Relaxed structures from a DFT study of CH3 adsorbed on N-terminated ε-TaN(10-11)

They can include metastable forms and reference structures, such as a clean host or a free molecule. Learned potentials proposed many of the starting structures, and made any amorphous part.

A slab (CH3N48Ta48), relaxed in rev-vdW-DF2 with the first 56 atoms held:
100
Lattice="10.7408 0 0 0 10.4199 0 0 0 25" pbc="T T F"
N 3.712 1.023 6
N 9.083 3.628 6
N 3.712 6.233 6
N 9.083 8.838 6
Ta 5.541 0 6.553
Ta 0.17 2.605 6.553
Ta 5.541 5.21 6.553
Ta 0.17 7.815 6.553
Ta 2.224 0 6.961
N 7.594 0.559 6.961
Ta 7.594 2.605 6.961
N 2.224 3.164 6.961
Ta 2.224 5.21 6.961
N 7.594 5.769 6.961
Ta 7.594 7.815 6.961
N 2.224 8.374 6.961
Ta 9.648 0 7.369
Ta 4.277 2.605 7.369
Ta 9.648 5.21 7.369
Ta 4.277 7.815 7.369
N 0.735 1.023 7.922
N 6.106 3.628 7.922
N 0.735 6.233 7.922
N 6.106 8.838 7.922
N 5.292 1.023 8.447
N 10.662 3.628 8.447
N 5.292 6.233 8.447
N 10.662 8.838 8.447
Ta 7.12 0 9
Ta 1.75 2.605 9
Ta 7.12 5.21 9
Ta 1.75 7.815 9
Ta 3.803 0 9.408
N 9.174 0.559 9.408
Ta 9.174 2.605 9.408
N 3.803 3.164 9.408
Ta 3.803 5.21 9.408
N 9.174 5.769 9.408
Ta 9.174 7.815 9.408
N 3.803 8.374 9.408
Ta 0.486 0 9.816
Ta 5.857 2.605 9.816
Ta 0.486 5.21 9.816
Ta 5.857 7.815 9.816
N 2.315 1.023 10.369
N 7.685 3.628 10.369
N 2.315 6.233 10.369
N 7.685 8.838 10.369
N 6.872 1.023 10.894
N 1.501 3.628 10.894
N 6.872 6.233 10.894
N 1.501 8.838 10.894
Ta 8.7 0 11.447
Ta 3.33 2.605 11.447
Ta 8.7 5.21 11.447
Ta 3.33 7.815 11.447
Ta 0.019 2.592 11.848
Ta 5.391 10.404 11.85
N 0.013 0.551 11.851
N 5.377 3.153 11.855
Ta 5.387 5.194 11.853
N 10.739 5.762 11.866
Ta 0.022 7.8 11.855
N 5.387 8.365 11.86
Ta 2.068 0.005 12.262
Ta 7.433 2.6 12.263
Ta 2.051 5.207 12.276
Ta 7.444 7.814 12.274
N 3.906 1.02 12.792
N 9.278 3.627 12.799
N 3.898 6.233 12.799
N 9.274 8.838 12.786
N 8.414 1.001 13.319
N 3.04 3.607 13.34
N 3.05 8.824 13.321
N 8.401 6.194 13.399
Ta 4.972 2.618 13.935
Ta 10.322 5.202 13.943
Ta 4.98 7.839 13.933
Ta 10.347 10.418 13.923
Ta 6.824 5.179 14.249
Ta 6.873 0.009 14.273
N 1.638 0.585 14.313
Ta 1.497 2.587 14.267
N 6.998 3.173 14.32
N 1.618 5.803 14.333
Ta 1.526 7.823 14.254
N 7.001 8.417 14.318
Ta 3.73 0.03 14.596
Ta 9.1 2.597 14.587
Ta 3.721 5.25 14.599
Ta 9.069 7.862 14.625
N 0.046 8.802 15.123
N 5.371 0.976 15.161
N 0.001 3.547 15.159
N 5.366 6.192 15.16
C 9.744 6.291 16.163
H 9.427 5.275 16.437
H 10.675 6.521 16.699
H 8.947 6.929 16.653

A slab (CH3N48Ta48), relaxed in rev-vdW-DF2 with the first 56 atoms held:
100
Lattice="10.7408 0 0 0 10.4199 0 0 0 25" pbc="T T F"
N 3.712 1.023 6
N 9.083 3.628 6
N 3.712 6.233 6
N 9.083 8.838 6
Ta 5.541 0 6.553
Ta 0.17 2.605 6.553
Ta 5.541 5.21 6.553
Ta 0.17 7.815 6.553
Ta 2.224 0 6.961
N 7.594 0.559 6.961
Ta 7.594 2.605 6.961
N 2.224 3.164 6.961
Ta 2.224 5.21 6.961
N 7.594 5.769 6.961
Ta 7.594 7.815 6.961
N 2.224 8.374 6.961
Ta 9.648 0 7.369
Ta 4.277 2.605 7.369
Ta 9.648 5.21 7.369
Ta 4.277 7.815 7.369
N 0.735 1.023 7.922
N 6.106 3.628 7.922
N 0.735 6.233 7.922
N 6.106 8.838 7.922
N 5.292 1.023 8.447
N 10.662 3.628 8.447
N 5.292 6.233 8.447
N 10.662 8.838 8.447
Ta 7.12 0 9
Ta 1.75 2.605 9
Ta 7.12 5.21 9
Ta 1.75 7.815 9
Ta 3.803 0 9.408
N 9.174 0.559 9.408
Ta 9.174 2.605 9.408
N 3.803 3.164 9.408
Ta 3.803 5.21 9.408
N 9.174 5.769 9.408
Ta 9.174 7.815 9.408
N 3.803 8.374 9.408
Ta 0.486 0 9.816
Ta 5.857 2.605 9.816
Ta 0.486 5.21 9.816
Ta 5.857 7.815 9.816
N 2.315 1.023 10.369
N 7.685 3.628 10.369
N 2.315 6.233 10.369
N 7.685 8.838 10.369
N 6.872 1.023 10.894
N 1.501 3.628 10.894
N 6.872 6.233 10.894
N 1.501 8.838 10.894
Ta 8.7 0 11.447
Ta 3.33 2.605 11.447
Ta 8.7 5.21 11.447
Ta 3.33 7.815 11.447
Ta 5.385 5.2 11.844
Ta 0.019 7.798 11.85
N 0.005 0.557 11.85
Ta 0.01 2.601 11.851
N 5.39 3.16 11.861
N 0.013 5.759 11.855
N 5.379 8.364 11.855
Ta 5.396 10.405 11.856
Ta 7.458 2.607 12.278
Ta 2.066 5.204 12.264
Ta 7.436 7.81 12.265
Ta 2.065 10.416 12.266
N 3.904 1.018 12.796
N 9.264 3.646 12.788
N 3.899 6.231 12.793
N 9.274 8.831 12.793
N 3.045 3.601 13.333
N 8.411 6.208 13.331
N 3.04 8.813 13.339
N 8.427 0.995 13.387
Ta 10.364 -0.001 13.921
Ta 4.991 2.634 13.934
Ta 10.348 5.201 13.925
Ta 4.976 7.831 13.934
N 1.635 0.584 14.325
Ta 1.484 2.594 14.252
N 6.975 3.237 14.266
Ta 6.854 5.223 14.256
N 1.629 5.787 14.315
Ta 1.492 7.798 14.266
N 7.006 8.388 14.324
Ta 6.849 10.396 14.267
Ta 3.733 0.026 14.592
Ta 3.725 5.238 14.594
Ta 9.103 7.833 14.592
Ta 9.082 2.583 14.747
N 5.367 0.981 15.15
N 0.013 3.568 15.152
N 5.359 6.192 15.16
N 0.006 8.785 15.154
C 8.342 2.187 16.758
H 7.398 1.635 16.886
H 8.175 3.194 17.193
H 9.123 1.69 17.359

A slab (CH3N48Ta48), relaxed in rev-vdW-DF2 with the first 56 atoms held:
100
Lattice="10.7408 0 0 0 10.4199 0 0 0 25" pbc="T T F"
N 3.712 1.023 6
N 9.083 3.628 6
N 3.712 6.233 6
N 9.083 8.838 6
Ta 5.541 0 6.553
Ta 0.17 2.605 6.553
Ta 5.541 5.21 6.553
Ta 0.17 7.815 6.553
Ta 2.224 0 6.961
N 7.594 0.559 6.961
Ta 7.594 2.605 6.961
N 2.224 3.164 6.961
Ta 2.224 5.21 6.961
N 7.594 5.769 6.961
Ta 7.594 7.815 6.961
N 2.224 8.374 6.961
Ta 9.648 0 7.369
Ta 4.277 2.605 7.369
Ta 9.648 5.21 7.369
Ta 4.277 7.815 7.369
N 0.735 1.023 7.922
N 6.106 3.628 7.922
N 0.735 6.233 7.922
N 6.106 8.838 7.922
N 5.292 1.023 8.447
N 10.662 3.628 8.447
N 5.292 6.233 8.447
N 10.662 8.838 8.447
Ta 7.12 0 9
Ta 1.75 2.605 9
Ta 7.12 5.21 9
Ta 1.75 7.815 9
Ta 3.803 0 9.408
N 9.174 0.559 9.408
Ta 9.174 2.605 9.408
N 3.803 3.164 9.408
Ta 3.803 5.21 9.408
N 9.174 5.769 9.408
Ta 9.174 7.815 9.408
N 3.803 8.374 9.408
Ta 0.486 0 9.816
Ta 5.857 2.605 9.816
Ta 0.486 5.21 9.816
Ta 5.857 7.815 9.816
N 2.315 1.023 10.369
N 7.685 3.628 10.369
N 2.315 6.233 10.369
N 7.685 8.838 10.369
N 6.872 1.023 10.894
N 1.501 3.628 10.894
N 6.872 6.233 10.894
N 1.501 8.838 10.894
Ta 8.7 0 11.447
Ta 3.33 2.605 11.447
Ta 8.7 5.21 11.447
Ta 3.33 7.815 11.447
Ta 0.019 2.588 11.85
N 0.005 5.767 11.85
Ta 5.385 10.41 11.844
N 0.013 0.549 11.855
N 5.379 3.154 11.855
Ta 5.396 5.195 11.856
Ta 0.01 7.811 11.852
N 5.39 8.37 11.861
Ta 7.436 2.6 12.265
Ta 2.065 5.206 12.266
Ta 7.457 7.817 12.278
Ta 2.066 10.414 12.264
N 3.899 1.021 12.793
N 9.274 3.621 12.793
N 3.904 6.228 12.796
N 9.264 8.855 12.788
N 8.412 0.998 13.331
N 3.041 3.603 13.339
N 3.045 8.811 13.333
N 8.427 6.205 13.387
Ta 4.976 2.621 13.934
Ta 10.365 5.209 13.92
Ta 4.991 7.845 13.934
Ta 10.348 10.411 13.925
Ta 6.853 0.013 14.256
N 1.629 0.577 14.315
Ta 1.492 2.588 14.265
N 7.006 3.179 14.324
Ta 6.849 5.187 14.268
N 1.635 5.794 14.325
Ta 1.484 7.804 14.252
N 6.974 8.447 14.266
Ta 3.725 0.028 14.594
Ta 9.103 2.623 14.592
Ta 3.733 5.236 14.592
Ta 9.082 7.793 14.746
N 5.366 6.192 15.15
N 5.359 0.983 15.16
N 0.006 3.575 15.154
N 0.013 8.777 15.152
C 8.341 7.389 16.755
H 7.399 6.834 16.885
H 8.17 8.395 17.192
H 9.124 6.894 17.355

A slab (CH3N48Ta48), relaxed in rev-vdW-DF2 with the first 56 atoms held:
100
Lattice="10.7408 0 0 0 10.4199 0 0 0 25" pbc="T T F"
N 3.712 1.023 6
N 9.083 3.628 6
N 3.712 6.233 6
N 9.083 8.838 6
Ta 5.541 0 6.553
Ta 0.17 2.605 6.553
Ta 5.541 5.21 6.553
Ta 0.17 7.815 6.553
Ta 2.224 0 6.961
N 7.594 0.559 6.961
Ta 7.594 2.605 6.961
N 2.224 3.164 6.961
Ta 2.224 5.21 6.961
N 7.594 5.769 6.961
Ta 7.594 7.815 6.961
N 2.224 8.374 6.961
Ta 9.648 0 7.369
Ta 4.277 2.605 7.369
Ta 9.648 5.21 7.369
Ta 4.277 7.815 7.369
N 0.735 1.023 7.922
N 6.106 3.628 7.922
N 0.735 6.233 7.922
N 6.106 8.838 7.922
N 5.292 1.023 8.447
N 10.662 3.628 8.447
N 5.292 6.233 8.447
N 10.662 8.838 8.447
Ta 7.12 0 9
Ta 1.75 2.605 9
Ta 7.12 5.21 9
Ta 1.75 7.815 9
Ta 3.803 0 9.408
N 9.174 0.559 9.408
Ta 9.174 2.605 9.408
N 3.803 3.164 9.408
Ta 3.803 5.21 9.408
N 9.174 5.769 9.408
Ta 9.174 7.815 9.408
N 3.803 8.374 9.408
Ta 0.486 0 9.816
Ta 5.857 2.605 9.816
Ta 0.486 5.21 9.816
Ta 5.857 7.815 9.816
N 2.315 1.023 10.369
N 7.685 3.628 10.369
N 2.315 6.233 10.369
N 7.685 8.838 10.369
N 6.872 1.023 10.894
N 1.501 3.628 10.894
N 6.872 6.233 10.894
N 1.501 8.838 10.894
Ta 8.7 0 11.447
Ta 3.33 2.605 11.447
Ta 8.7 5.21 11.447
Ta 3.33 7.815 11.447
Ta 0.021 7.799 11.85
Ta 5.389 10.407 11.848
N 0.007 0.548 11.855
Ta 0.017 2.589 11.853
N 5.369 3.157 11.866
Ta 5.392 5.195 11.854
N 0.017 5.76 11.86
N 5.383 8.366 11.851
Ta 7.422 2.602 12.276
Ta 2.073 5.209 12.274
Ta 7.439 7.819 12.262
Ta 2.062 10.415 12.263
N 3.907 1.022 12.799
N 9.268 3.628 12.799
N 3.904 6.233 12.786
N 9.277 8.834 12.792
N 8.41 1.002 13.34
N 8.42 6.219 13.321
N 3.044 8.815 13.319
N 3.03 3.59 13.398
Ta 10.342 0.013 13.935
Ta 4.952 2.598 13.943
Ta 10.35 5.234 13.933
Ta 4.976 7.813 13.923
Ta 1.454 2.574 14.249
N 1.628 0.568 14.32
N 6.988 3.198 14.334
Ta 6.896 5.218 14.254
N 1.63 5.812 14.318
Ta 1.502 7.824 14.273
N 7.009 8.4 14.313
Ta 6.868 10.402 14.267
Ta 9.091 2.645 14.599
Ta 3.698 5.258 14.625
Ta 9.1 7.845 14.596
Ta 3.73 10.412 14.586
N 5.416 6.198 15.123
N 5.371 0.942 15.159
N 10.736 3.587 15.16
N 0 8.791 15.161
C 4.375 3.688 16.162
H 4.067 2.669 16.438
H 5.308 3.925 16.694
H 3.576 4.32 16.655
